Relaxed point defects in HfSn9O20 (C2/m)

Each is one defect in a periodic cell, named by the atoms that it adds and removes. Nearby atoms may have rearranged, and its site needn't be the most stable one. Unless it was free, the lattice is the bulk crystal's, which may come from another functional.

One interstitial Sn atom (Hf3O60Sn28, charge +2), loosely relaxed in r2SCAN:
91
Lattice="0.3005 -6.7503 -7.4562 -6.939 3.3751 -7.4553 7.54 3.3751 -7.457" pbc="T T T"
O 1.716 0.045 -20.536
O -0.804 -1.272 -19.165
Sn 0.898 0.097 -18.74
O 2.245 -1.284 -18.012
O 2.263 1.351 -17.928
Sn -1.718 -0.689 -17.364
O 0.1 3.382 -17.442
Sn 3.59 -0.009 -17.125
O 0.125 -0.016 -16.856
O -2.259 -2.305 -16.362
O 5.003 -1.3 -16.393
Sn -0.795 3.52 -15.618
Sn -2.753 0.665 -15.423
O 2.635 0.037 -15.311
O 0.528 -2.074 -14.902
Hf 0.624 0.009 -14.872
O 0.553 2.095 -14.902
O 0.635 4.727 -14.879
O 5.86 -3.404 -14.539
Sn 1.972 -3.338 -14.181
O -1.294 0.039 -14.165
Sn 1.992 3.364 -14.129
O -1.769 -3.402 -13.802
O 5.446 -0.043 -13.794
O -1.773 3.383 -13.796
O -3.694 1.271 -13.62
O 3.393 -2.003 -13.52
Sn -3.778 -3.399 -13.409
O -3.801 -1.298 -13.427
Sn 3.429 0.04 -13.405
O 3.415 2.077 -13.397
O 1.417 0.014 -12.962
Sn 4.829 -3.258 -12.859
Sn -2.392 -0.11 -12.46
O 1.036 -3.39 -12.342
O 1.003 3.409 -12.329
Sn -0.977 -3.411 -11.892
O 6.237 -2.077 -11.878
Sn 6.227 0.022 -11.883
Sn -0.982 3.283 -11.899
O -0.96 -1.37 -11.794
O -1.013 1.269 -11.758
O -2.993 -3.338 -11.502
O 4.217 0.037 -11.495
O -3.016 3.366 -11.507
O 3.751 -3.404 -11.125
Sn 0.466 -0.039 -11.134
O 3.863 3.359 -10.858
O -3.415 0.049 -10.773
Sn 1.821 -3.386 -10.443
O 1.909 -1.301 -10.397
O 1.795 1.37 -10.405
O -5.444 2.023 -10.397
Sn 1.839 3.433 -10.437
Sn -5.429 -0.013 -10.321
O -0.18 -3.417 -9.99
O -0.196 3.467 -9.996
Sn 3.254 0.155 -9.697
Sn -3.983 3.214 -9.683
O -0.5 -0.075 -9.31
Sn 4.672 3.43 -8.975
O -2.543 -2.078 -8.916
O 4.713 -1.074 -8.946
Sn -2.543 -0.058 -8.882
O 4.687 1.416 -8.912
O -2.519 1.954 -8.938
O 2.639 3.449 -8.551
O 2.351 -3.374 -8.462
O -4.577 -0.011 -8.472
Sn -1.139 -3.375 -8.17
Sn -1.103 3.224 -8.14
O 2.341 -0.062 -7.857
O -4.869 3.352 -7.857
O 0.189 -4.725 -7.384
Hf 0.294 -0.06 -7.428
O 0.343 2.008 -7.434
O 0.208 -2.092 -7.305
O -1.733 0.009 -6.997
Sn 1.552 -3.467 -6.586
O 3.149 2.107 -6.094
Sn 3.135 0.089 -5.957
O -4.136 1.308 -5.929
O 1.155 -0.046 -5.516
Sn -2.705 0.001 -5.199
O 0.729 -3.41 -4.782
O -1.267 -1.309 -4.476
O -1.274 1.301 -4.478
Sn 0.146 0.014 -3.741
O 1.581 1.274 -2.931
O -0.837 0.014 -1.949
Hf 0.05 0.016 -0.124

O in place of one Hf atom (Hf2O61Sn27, charge -2), loosely relaxed in r2SCAN:
90
Lattice="0.3005 -6.7503 -7.4562 -6.939 3.3751 -7.4553 7.54 3.3751 -7.457" pbc="T T T"
O 1.872 0.064 -20.234
O -0.687 -1.319 -19.304
Sn 0.786 0.023 -18.641
O 2.146 -1.315 -17.75
O 2.147 1.345 -17.729
O 0.105 3.38 -17.474
Sn 3.621 0.009 -17.161
O -0.226 0.066 -16.832
O -2.169 -2.048 -16.46
O 4.989 -1.323 -16.361
Sn -2.254 -0.016 -16.391
Sn -0.896 3.361 -15.676
O 2.658 0.03 -15.312
O 0.64 -2.025 -14.953
Hf 0.635 0.041 -14.969
O 0.611 2.164 -14.922
O 0.396 4.756 -14.839
O -1.398 0.048 -14.502
O -0.008 6.18 -14.43
Sn 2.044 -3.363 -14.195
Sn 2.011 3.464 -14.139
O -1.764 -3.337 -13.858
O 5.44 0.043 -13.835
O -1.809 3.349 -13.821
Sn -3.855 -3.346 -13.483
O 3.507 -2.077 -13.471
O -3.763 -1.277 -13.454
Sn 3.443 0.015 -13.419
O -3.853 1.304 -13.437
O 3.399 2.081 -13.426
O 1.403 0.005 -13.023
Sn -2.406 0.027 -12.696
Sn 4.847 -3.41 -12.608
O 1.073 -3.319 -12.372
O 1.047 3.415 -12.331
Sn -0.975 -3.366 -11.971
O 6.251 -2.072 -11.952
O -0.981 -1.291 -11.955
Sn 6.272 -0.006 -11.955
O -0.972 1.324 -11.948
Sn -0.986 3.381 -11.905
O -2.975 -3.373 -11.524
O 4.233 -0.023 -11.516
O -3.003 3.367 -11.495
Sn 0.437 -0.002 -11.206
O -3.358 -0.019 -10.855
O 3.875 3.386 -10.905
O 3.869 -3.339 -10.838
O 1.859 1.317 -10.466
O -5.348 2.057 -10.501
Sn 1.838 -3.397 -10.435
O 1.846 -1.317 -10.444
Sn -5.392 0.017 -10.417
Sn 1.879 3.389 -10.42
O -0.179 -3.364 -10.068
O -0.137 3.355 -10.021
Sn 3.249 -0.008 -9.701
Sn -3.982 3.367 -9.642
O -0.498 0.01 -9.384
Sn 4.796 3.369 -9.059
Sn -2.537 0.006 -8.972
O 4.671 1.287 -9.004
O -2.458 2.055 -9.013
O -2.505 -2.061 -8.942
O 4.661 -1.332 -8.946
O 2.668 -3.378 -8.546
O -4.582 0.085 -8.512
O 2.749 3.329 -8.54
Sn -1.079 -3.418 -8.192
Sn -1.102 3.384 -8.202
O 2.329 0.032 -7.868
O -4.798 3.336 -7.879
O 0.316 -2.021 -7.474
Hf 0.295 -0.004 -7.458
O 0.325 2.088 -7.469
O 0.242 -4.661 -7.421
O -1.743 0.016 -7.078
O 5.502 2.99 -7.052
Sn 1.659 -3.469 -6.727
O -4.093 1.317 -5.955
Sn 3.106 -0.019 -5.929
O 3.121 2.058 -5.931
O 1.09 0.017 -5.554
Sn -2.681 0.002 -5.256
O 0.755 -3.389 -4.855
O -1.269 -1.325 -4.561
O -1.25 1.326 -4.583
Sn 0.14 0.002 -3.72
O 1.604 1.318 -3.058
O -0.865 -0.001 -2.055

O in place of one Hf atom (Hf2O61Sn27, charge -4), loosely relaxed in r2SCAN:
90
Lattice="0.3005 -6.7503 -7.4562 -6.939 3.3751 -7.4553 7.54 3.3751 -7.457" pbc="T T T"
O 1.845 0.308 -20.237
O -0.678 -1.309 -19.298
Sn 0.771 0.047 -18.659
O 2.156 -1.297 -17.811
O 2.134 1.358 -17.685
O 0.089 3.275 -17.556
Sn 3.608 0.033 -17.157
O -0.209 0.05 -16.83
O -2.163 -2.036 -16.473
O 4.946 -1.28 -16.378
Sn -2.236 0.002 -16.438
Sn -0.857 3.394 -15.691
O 0.474 4.87 -15.646
O 2.646 0.035 -15.299
Hf 0.62 0.06 -14.955
O 0.61 -2.019 -14.922
O 0.608 2.133 -14.901
O 5.67 -3.419 -14.477
O -1.41 0.052 -14.515
Sn 2.016 -3.36 -14.175
O 0.761 4.906 -14.192
Sn 2.06 3.406 -14.111
O -1.79 -3.317 -13.859
O 5.436 0.018 -13.85
O -1.773 3.389 -13.83
Sn -3.909 -3.363 -13.489
O -3.734 -1.267 -13.493
O -3.83 1.323 -13.451
O 3.369 -2.043 -13.365
Sn 3.432 -0.001 -13.403
O 3.446 2.061 -13.403
O 1.386 0.046 -13.008
Sn 4.871 -3.389 -12.716
Sn -2.405 0.032 -12.698
O 1.038 -3.319 -12.369
O 1.099 3.264 -12.249
Sn -0.998 -3.36 -11.97
Sn 6.287 -0.021 -11.992
O 6.218 -2.061 -11.901
O -0.978 -1.278 -11.95
O -0.984 1.333 -11.935
Sn -0.932 3.406 -11.921
O -2.992 -3.342 -11.53
O 4.24 0.008 -11.515
O -2.968 3.354 -11.506
Sn 0.439 0.021 -11.191
O 3.893 -3.342 -10.882
O -3.366 -0.013 -10.857
O 3.909 3.376 -10.824
Sn 1.864 -3.384 -10.469
O 1.857 -1.308 -10.457
O -5.338 2.068 -10.508
Sn -5.413 0.031 -10.388
O 1.855 1.307 -10.411
Sn 1.907 3.39 -10.38
O -0.166 -3.34 -10.08
O -0.134 3.375 -9.996
Sn 3.264 -0.006 -9.693
Sn -3.956 3.372 -9.664
O -0.49 0.014 -9.369
O -2.489 -2.054 -8.951
Sn -2.527 -0.001 -8.967
O 4.65 1.296 -8.995
O -2.451 2.051 -9.012
O 4.68 -1.319 -8.937
Sn 4.822 3.374 -8.891
O 2.687 -3.343 -8.572
O -4.542 0.052 -8.501
O 2.695 3.363 -8.505
Sn -1.077 -3.464 -8.214
Sn -1.112 3.395 -8.192
O 2.322 0.015 -7.86
O -4.764 3.356 -7.905
O 0.296 -4.65 -7.46
O 0.298 -2.023 -7.473
O 0.298 2.081 -7.451
Hf 0.28 -0.011 -7.419
O -1.752 -0.002 -7.057
Sn 1.679 -3.454 -6.737
Sn 3.127 -0.003 -5.934
O -4.053 1.313 -5.885
O 3.055 2.046 -5.891
O 1.103 -0.008 -5.541
Sn -2.668 0.006 -5.184
O 0.786 -3.352 -4.871
O -1.204 1.345 -4.663
O -1.246 -1.326 -4.533
Sn 0.148 0.023 -3.704
O 1.637 1.329 -3.075
O -0.92 0.294 -2.123

O in place of one Hf atom (Hf2O61Sn27, charge -1, atomic moments summing to 0.9 μB), loosely relaxed in r2SCAN:
90
Lattice="0.3005 -6.7503 -7.4562 -6.939 3.3751 -7.4553 7.54 3.3751 -7.457" pbc="T T T"
O 1.785 -0.023 -20.297
O -0.683 -1.319 -19.325
Sn 0.756 0.014 -18.611
O 2.15 -1.309 -17.789
O 2.156 1.333 -17.809
O 0.11 3.388 -17.459
Sn 3.616 0.01 -17.157
O -0.227 0.067 -16.809
O -2.178 -2.05 -16.445
O 4.985 -1.326 -16.357
Sn -2.265 -0.016 -16.382
Sn -0.904 3.351 -15.676
O 2.64 0.046 -15.32
O 0.637 -2.024 -14.94
Hf 0.617 0.032 -14.929
O 0.603 2.184 -14.908
O 0.404 4.797 -14.803
O 0.108 6.233 -14.645
O -1.417 0.046 -14.493
Sn 2.046 -3.366 -14.19
Sn 2.046 3.418 -14.131
O -1.769 -3.348 -13.857
O 5.448 0.041 -13.828
O -1.8 3.353 -13.824
Sn -3.854 -3.359 -13.498
O 3.523 -2.079 -13.483
O -3.8 -1.296 -13.425
Sn 3.45 0.008 -13.425
O -3.857 1.299 -13.429
O 3.425 2.069 -13.418
O 1.415 0.007 -13.012
Sn -2.42 0.017 -12.684
Sn 4.846 -3.399 -12.588
O 1.076 -3.331 -12.368
O 1.046 3.411 -12.343
Sn -0.981 -3.364 -11.969
O -0.984 -1.295 -11.961
O 6.252 -2.069 -11.936
Sn 6.269 0.003 -11.944
O -0.975 1.317 -11.949
Sn -0.989 3.372 -11.906
O -3.003 -3.378 -11.541
O 4.234 -0.019 -11.513
O -3.005 3.373 -11.497
Sn 0.432 -0.005 -11.198
O 3.873 3.382 -10.907
O 3.863 -3.345 -10.83
O -3.361 -0.017 -10.846
O 1.852 1.32 -10.459
O -5.355 2.059 -10.486
Sn 1.829 -3.393 -10.425
O 1.843 -1.316 -10.439
Sn -5.391 0.019 -10.424
Sn 1.872 3.387 -10.43
O -0.189 -3.359 -10.067
O -0.14 3.374 -10.025
Sn 3.246 -0.004 -9.703
Sn -3.979 3.368 -9.637
O -0.503 0.009 -9.38
Sn 4.768 3.374 -9.065
O 4.658 -1.331 -8.953
Sn -2.536 0.005 -8.964
O 4.673 1.298 -8.983
O -2.464 2.056 -9.008
O -2.51 -2.065 -8.941
O 2.663 -3.375 -8.538
O -4.586 0.06 -8.514
O 2.743 3.346 -8.544
Sn -1.079 -3.416 -8.187
Sn -1.1 3.382 -8.2
O 2.335 0.03 -7.867
O -4.826 3.31 -7.878
O 0.308 -2.019 -7.467
Hf 0.301 -0.002 -7.463
O 0.331 2.091 -7.475
O 0.249 -4.667 -7.43
O -1.738 0.023 -7.069
O 5.626 3.031 -7.052
Sn 1.65 -3.457 -6.726
O 3.171 2.068 -5.971
Sn 3.113 -0.02 -5.934
O -4.096 1.31 -5.947
O 1.099 0.036 -5.553
Sn -2.666 0.005 -5.248
O 0.746 -3.386 -4.854
O -1.261 -1.315 -4.535
O -1.253 1.328 -4.549
Sn 0.154 0.009 -3.721
O 1.599 1.32 -3.039
O -0.872 -0.002 -2.04

O in place of one Hf atom (Hf2O61Sn27, charge -3, atomic moments summing to 0.9 μB), loosely relaxed in r2SCAN:
90
Lattice="0.3005 -6.7503 -7.4562 -6.939 3.3751 -7.4553 7.54 3.3751 -7.457" pbc="T T T"
O 1.794 0.115 -20.314
O -0.688 -1.309 -19.292
Sn 0.771 0.033 -18.661
O 2.158 -1.296 -17.802
O 2.159 1.351 -17.773
O 0.109 3.323 -17.514
Sn 3.614 0.028 -17.158
O -0.199 0.075 -16.825
O -2.159 -2.037 -16.475
O 4.981 -1.284 -16.405
Sn -2.234 -0.002 -16.447
Sn -0.895 3.376 -15.702
O 0.471 4.94 -15.601
O 2.641 0.064 -15.31
O 0.61 -2.005 -14.924
Hf 0.613 0.06 -14.943
O 0.607 2.192 -14.906
O 5.676 -3.436 -14.473
O -1.417 0.064 -14.519
Sn 2.014 -3.359 -14.173
O 0.738 4.951 -14.217
Sn 2.1 3.386 -14.104
O -1.781 -3.329 -13.853
O 5.438 0.011 -13.843
O -1.769 3.406 -13.837
Sn -3.887 -3.359 -13.485
O -3.769 -1.274 -13.45
O 3.372 -2.041 -13.378
Sn 3.436 -0.006 -13.407
O -3.834 1.327 -13.45
O 3.463 2.053 -13.388
O 1.39 0.065 -13.013
Sn 4.868 -3.382 -12.713
Sn -2.409 0.035 -12.7
O 1.035 -3.322 -12.367
O 1.092 3.32 -12.291
Sn -0.996 -3.354 -11.959
O -0.98 -1.274 -11.957
Sn 6.284 -0.019 -11.975
O 6.231 -2.057 -11.89
O -0.98 1.339 -11.948
Sn -0.948 3.407 -11.912
O -2.998 -3.343 -11.535
O 4.242 0.005 -11.513
O -2.976 3.355 -11.509
Sn 0.432 0.022 -11.195
O 3.888 -3.341 -10.885
O -3.352 -0.004 -10.851
O 3.913 3.375 -10.821
Sn 1.859 -3.386 -10.464
O 1.849 -1.305 -10.462
O -5.331 2.06 -10.505
Sn -5.389 0.023 -10.418
O 1.852 1.32 -10.434
Sn 1.906 3.397 -10.395
O -0.167 -3.34 -10.071
O -0.128 3.376 -10.007
Sn 3.25 -0.001 -9.704
Sn -3.955 3.373 -9.663
O -0.492 0.018 -9.371
O 4.667 -1.323 -8.955
Sn -2.524 0.007 -8.958
O 4.648 1.293 -8.992
O -2.448 2.056 -9.014
O -2.496 -2.049 -8.944
Sn 4.801 3.382 -8.881
O 2.692 -3.349 -8.572
O -4.558 0.05 -8.505
O 2.691 3.368 -8.51
Sn -1.074 -3.443 -8.202
Sn -1.107 3.398 -8.195
O 2.323 0.022 -7.865
O -4.758 3.338 -7.897
O 0.299 -4.645 -7.467
O 0.299 -2.014 -7.468
O 0.298 2.09 -7.452
Hf 0.286 -0.002 -7.429
O -1.747 0.016 -7.047
Sn 1.679 -3.442 -6.745
Sn 3.121 0.006 -5.937
O -4.049 1.303 -5.895
O 3.054 2.052 -5.892
O 1.096 0.004 -5.542
Sn -2.654 0.004 -5.176
O 0.774 -3.369 -4.872
O -1.225 1.339 -4.569
O -1.236 -1.331 -4.54
Sn 0.154 0.01 -3.701
O 1.622 1.324 -3.058
O -0.875 0.093 -2.05

O in place of one Hf atom (Hf2O61Sn27, charge +1, atomic moments summing to 0.8 μB), loosely relaxed in r2SCAN:
90
Lattice="0.3005 -6.7503 -7.4562 -6.939 3.3751 -7.4553 7.54 3.3751 -7.457" pbc="T T T"
O 1.69 0.328 -20.577
O -0.64 -1.294 -19.456
Sn 0.676 0.027 -18.595
O 2.158 -1.287 -18.026
O 2.147 1.308 -17.943
O 0.144 3.377 -17.486
Sn 3.572 -0.002 -17.2
O -0.232 -0.022 -16.793
O 4.998 -1.323 -16.482
O -2.216 -2.077 -16.404
Sn -2.259 -0.026 -16.353
Sn -0.83 3.354 -15.679
O 2.631 -0.022 -15.362
O 0.619 -2.084 -14.93
Hf 0.61 -0.009 -14.891
O 0.607 2.061 -14.932
O 0.502 4.71 -14.837
O 5.569 -3.078 -14.492
O -1.418 -0.009 -14.475
O -6.458 -2.836 -14.401
Sn 2.026 -3.395 -14.201
Sn 2.018 3.401 -14.204
O -1.714 -3.396 -13.854
O 5.469 -0.032 -13.853
O -1.77 3.37 -13.843
Sn -3.723 -3.37 -13.5
O 3.427 2.066 -13.462
O 3.437 -2.069 -13.432
O -3.757 -1.309 -13.433
Sn 3.443 0.009 -13.441
O -3.759 1.324 -13.386
O 1.425 -0.021 -13
Sn -2.35 -0.016 -12.65
Sn 4.8 -3.389 -12.595
O 1.058 3.364 -12.382
O 1.072 -3.385 -12.346
Sn -0.954 3.366 -11.954
Sn -0.952 -3.402 -11.932
O 6.229 -2.055 -11.9
O -0.941 -1.339 -11.921
Sn 6.265 0.009 -11.931
O -0.944 1.3 -11.921
O -2.998 -3.362 -11.566
O 4.238 -0.001 -11.529
O -2.966 3.402 -11.524
Sn 0.466 -0.021 -11.173
O -3.343 -0.029 -10.859
O 3.877 3.356 -10.9
O 3.878 -3.397 -10.802
O -5.335 2.051 -10.484
Sn 1.874 3.37 -10.473
Sn 1.853 -3.404 -10.426
O 1.867 -1.342 -10.417
Sn -5.371 0.009 -10.45
O 1.865 1.299 -10.428
O -0.143 3.396 -10.056
O -0.163 -3.445 -9.998
Sn 3.282 -0.02 -9.69
Sn -3.944 3.368 -9.72
O -0.502 -0.054 -9.358
O -2.554 -2.072 -8.974
O 4.701 -1.341 -8.952
Sn -2.537 -0.01 -8.966
O -2.503 2.047 -8.977
Sn 4.749 3.345 -9.034
O 4.684 1.291 -8.929
O -4.569 0.001 -8.554
O 2.696 3.393 -8.576
O 2.649 -3.421 -8.505
Sn -1.182 -3.404 -8.229
Sn -1.087 3.357 -8.231
O 2.325 -0.061 -7.862
O -4.798 3.234 -7.884
O 0.287 -2.197 -7.465
O 0.323 2.023 -7.486
Hf 0.297 -0.037 -7.445
O 0.352 -4.823 -7.22
O -1.737 -0.028 -7.06
Sn 1.786 -3.334 -6.651
Sn 3.138 0.005 -5.956
O 3.125 2.055 -5.958
O -4.132 1.326 -5.948
O 1.103 -0.044 -5.543
Sn -2.691 -0.006 -5.245
O 0.759 -3.369 -4.886
O -1.272 -1.325 -4.525
O -1.266 1.296 -4.5
Sn 0.137 -0.028 -3.693
O 1.576 1.297 -2.993
O -0.833 -0.031 -1.927

O in place of one Sn atom (Hf3O61Sn26, charge +2, atomic moments summing to 1.6 μB), loosely relaxed in r2SCAN:
90
Lattice="0.3005 -6.7503 -7.4562 -6.939 3.3751 -7.4553 7.54 3.3751 -7.457" pbc="T T T"
O 1.883 -0.014 -20.611
O -0.567 -1.282 -19.485
Sn 0.72 0.002 -18.522
O 2.168 -1.305 -17.909
O 2.172 1.303 -17.907
O 0.15 3.366 -17.492
Sn 3.541 -0.005 -17.056
O -0.241 -0.011 -16.767
O -2.24 -2.068 -16.366
O 4.989 -1.327 -16.402
Sn -2.267 0.01 -16.349
Sn -0.811 3.371 -15.685
O 2.594 -0.012 -15.281
O 0.581 -2.064 -14.893
O 0.596 2.076 -14.915
O 0.603 4.717 -14.934
Hf 0.564 0.009 -14.834
O 5.729 -3.374 -14.522
O -1.456 0.001 -14.465
Sn 2.004 -3.378 -14.16
Sn 2.02 3.382 -14.189
O -1.764 3.39 -13.87
O -1.693 -3.387 -13.847
O 5.462 -0.019 -13.833
O -4.385 -3.362 -13.728
O 3.421 -2.07 -13.398
O -3.842 -1.261 -13.396
Sn 3.438 -0.014 -13.39
O -3.815 1.331 -13.414
O 3.43 2.047 -13.431
O 1.406 -0.01 -12.967
Sn 4.841 -3.372 -12.654
Sn -2.413 0.003 -12.657
O 1.065 3.361 -12.376
O 1.081 -3.417 -12.314
O 6.364 -2.082 -12.01
Sn -0.936 3.369 -11.996
Sn -0.932 -3.384 -11.896
O -0.999 -1.346 -11.944
Sn 6.285 0.014 -11.938
O -0.971 1.301 -11.942
O -2.952 3.416 -11.566
O 4.271 -0.025 -11.507
O -2.971 -3.382 -11.425
Sn 0.434 -0.011 -11.165
O 3.871 3.382 -10.882
O 3.923 -3.41 -10.827
O -3.349 0.025 -10.837
Sn 1.859 3.364 -10.482
Sn 1.888 -3.372 -10.42
O 1.866 -1.317 -10.431
Sn -5.365 0.008 -10.441
O 1.859 1.305 -10.434
O -5.375 2.101 -10.315
O -0.162 3.407 -10.082
O -0.139 -3.395 -10.001
Sn -3.857 3.382 -9.771
Sn 3.289 -0.003 -9.699
O -0.527 -0.011 -9.362
O 4.706 -1.313 -8.951
O 4.706 1.32 -8.963
Sn 4.617 3.368 -8.99
O -2.545 -2.071 -8.948
Sn -2.553 -0.007 -8.934
O -2.532 2.07 -8.937
O 2.62 3.391 -8.556
O 2.66 -3.36 -8.521
O -4.574 -0.026 -8.547
Sn -1.064 3.372 -8.272
Sn -1.128 -3.381 -8.198
O 2.325 -0.002 -7.885
O -4.931 3.392 -7.648
Hf 7.343 3.374 -7.563
Hf 0.298 -0.01 -7.459
O 0.3 2.059 -7.473
O 0.293 -4.717 -7.438
O 0.283 -2.08 -7.446
O -1.728 -0.002 -7.049
Sn 1.7 -3.37 -6.701
Sn 3.154 0.017 -6.009
O -4.098 1.272 -5.991
O 3.135 2.07 -5.97
O 1.13 0.014 -5.54
Sn -2.695 -0.004 -5.24
O 0.761 -3.314 -4.872
O -1.261 -1.294 -4.488
O -1.284 1.33 -4.498
Sn 0.164 0.011 -3.751
O 1.565 1.288 -2.857
O -0.871 0.015 -1.967

O in place of one Sn atom (Hf3O61Sn26, charge -2), loosely relaxed in r2SCAN:
90
Lattice="0.3005 -6.7503 -7.4562 -6.939 3.3751 -7.4553 7.54 3.3751 -7.457" pbc="T T T"
O 1.542 -0.052 -20.416
O -0.74 -1.326 -19.304
Sn 0.756 0.001 -18.641
O 2.126 -1.316 -17.77
O 2.124 1.32 -17.785
O 0.146 3.394 -17.465
Sn 3.603 0.009 -17.137
O -0.231 0.009 -16.828
O -2.209 -2.073 -16.396
Sn -2.261 -0.004 -16.408
O 4.996 -1.305 -16.291
Sn -0.821 3.392 -15.656
O 2.638 0.024 -15.299
O 0.527 -2.069 -14.895
Hf 0.593 0.022 -14.948
O 0.604 2.078 -14.903
O 0.586 4.677 -14.911
Hf -6.522 -3.351 -14.808
O 5.792 -3.403 -14.475
O -1.419 0.058 -14.52
Sn 1.976 -3.36 -14.151
Sn 2.013 3.431 -14.203
O -1.788 -3.757 -13.829
O 5.446 0.046 -13.792
O -1.789 3.415 -13.843
O -3.776 -1.252 -13.467
O 3.393 -2.046 -13.398
Sn 3.429 0.029 -13.409
O -3.827 1.376 -13.416
O 3.423 2.148 -13.399
O 1.405 0.026 -13.016
Sn 4.848 -3.375 -12.681
Sn -2.428 -0.024 -12.706
O 1.102 3.439 -12.358
O 0.971 -3.341 -12.349
O -0.957 -1.312 -11.99
O -0.974 1.319 -11.97
Sn -0.954 3.387 -11.961
O 6.2 -2.051 -11.867
Sn 6.267 -0.016 -11.902
Sn -1.072 -3.374 -11.815
O 4.225 0.053 -11.509
O -2.971 3.381 -11.514
O -2.955 -3.368 -11.36
Sn 0.434 0.009 -11.208
O 3.877 -3.353 -10.863
O -3.329 -0.021 -10.835
O 3.911 3.401 -10.843
O -5.327 2.035 -10.563
Sn 1.852 -3.368 -10.471
O 1.859 -1.293 -10.451
Sn -5.36 -0.014 -10.465
O 1.862 1.329 -10.453
Sn 1.895 3.397 -10.433
O -0.136 3.343 -10.063
O -0.146 -3.357 -9.971
Sn 3.276 0.012 -9.688
Sn -3.956 3.377 -9.719
O -0.502 -0.006 -9.378
O 4.706 -1.303 -8.962
O 4.701 1.319 -8.962
O -2.499 2.048 -9.015
Sn -2.53 -0.002 -8.943
Sn 4.727 3.393 -8.91
O -2.533 -2.04 -8.842
O 2.656 -3.35 -8.573
O -4.559 0.045 -8.537
O 2.674 3.364 -8.513
Sn -1.104 3.343 -8.272
O -5.095 3.409 -8.152
Sn -1.108 -3.365 -8.149
O 2.338 0.032 -7.874
Hf 0.317 -0.02 -7.452
O 0.306 2.066 -7.49
O 0.258 -4.661 -7.408
O 0.329 -2.062 -7.428
O -1.705 -0.005 -7.033
Sn 1.745 -3.431 -6.699
O -3.513 2.797 -6.433
O -3.917 1.379 -6.029
Sn 3.112 0.019 -5.933
O 3.084 2.077 -5.938
O 1.073 0.03 -5.555
Sn -2.618 -0.013 -5.185
O 0.734 -3.409 -4.88
O -1.245 -1.331 -4.459
O -1.244 1.299 -4.43
Sn 0.16 -0.007 -3.675
O 1.61 1.34 -3.122
O -0.824 -0.001 -1.891

O in place of one Sn atom (Hf3O61Sn26, charge -4), loosely relaxed in r2SCAN:
90
Lattice="0.3005 -6.7503 -7.4562 -6.939 3.3751 -7.4553 7.54 3.3751 -7.457" pbc="T T T"
O 1.778 -0.612 -20.357
O -0.704 -1.317 -19.326
Sn 0.753 -0.004 -18.618
O 2.131 1.302 -17.808
O 2.121 -1.324 -17.739
O 0.162 3.382 -17.482
Sn 3.634 -0.006 -17.17
O -0.221 0.01 -16.82
O -2.187 -2.056 -16.481
Sn -2.25 -0.015 -16.418
O 5.021 -1.326 -16.318
Sn -0.78 3.363 -15.645
O 2.674 0.004 -15.333
O 0.683 -2.051 -14.988
Hf 0.641 -0.004 -14.946
O 0.645 2.058 -14.903
O 0.606 4.649 -14.935
Hf -6.453 -3.382 -14.812
O 5.845 -3.397 -14.464
O -1.383 0.046 -14.534
Sn 2.01 -3.387 -14.174
Sn 2.062 3.408 -14.165
O -1.632 -3.38 -13.879
O 5.511 -0.056 -13.823
O -1.756 3.395 -13.827
O -3.743 -1.236 -13.51
O 3.435 -2.069 -13.427
Sn 3.472 -0.016 -13.441
O -3.809 1.366 -13.43
O 3.451 1.995 -13.414
O -6.083 -2.488 -13.014
O 1.425 -0.019 -13.02
Sn 4.863 -3.374 -12.68
Sn -2.399 -0.042 -12.725
O 1.045 -3.354 -12.377
O 1.066 3.354 -12.32
Sn -1.086 -3.368 -12.006
O -0.936 -1.283 -11.965
O -0.97 1.313 -11.96
Sn 6.273 -0.003 -11.915
Sn -0.952 3.37 -11.911
O 6.158 -2.059 -11.774
O 4.246 -0.002 -11.512
O -2.975 3.389 -11.518
O -2.948 -3.366 -11.394
Sn 0.454 0.004 -11.209
O 3.869 -3.371 -10.877
O -3.32 -0.023 -10.857
O 3.917 3.36 -10.811
O -5.329 2.038 -10.56
Sn 1.832 -3.379 -10.482
O 1.881 -1.299 -10.451
Sn -5.346 -0.019 -10.48
O 1.88 1.312 -10.439
Sn 1.893 3.387 -10.414
O -0.174 -3.319 -10.081
O -0.142 3.349 -10.012
Sn 3.306 -0.002 -9.693
Sn -3.943 3.37 -9.702
O -0.491 -0.019 -9.385
O 4.73 -1.316 -8.95
O 4.736 1.295 -8.951
O -2.478 2.051 -9.033
Sn -2.531 0.012 -8.943
Sn 4.768 3.372 -8.913
O -2.525 -2.041 -8.848
O 2.673 -3.324 -8.594
O -4.559 -0.009 -8.574
O 2.725 3.331 -8.511
Sn -1.077 -3.363 -8.229
Sn -1.116 3.37 -8.174
O -4.999 3.355 -8.076
O 2.363 0.008 -7.883
O 0.341 -4.654 -7.642
Hf 0.32 -0.014 -7.464
O 0.378 2.039 -7.535
O 0.343 -2.067 -7.449
O -1.684 -0.009 -7.053
Sn 1.751 -3.457 -6.73
Sn 3.14 0.002 -5.951
O -4.071 1.216 -6.005
O 3.136 2.057 -5.961
O 1.098 0.024 -5.562
Sn -2.702 0.045 -5.229
O 0.736 -3.348 -4.906
O -1.286 -1.316 -4.482
O -1.251 1.292 -4.456
Sn 0.142 -0.012 -3.707
O 1.592 1.321 -3.086
O -0.773 -0.041 -1.875
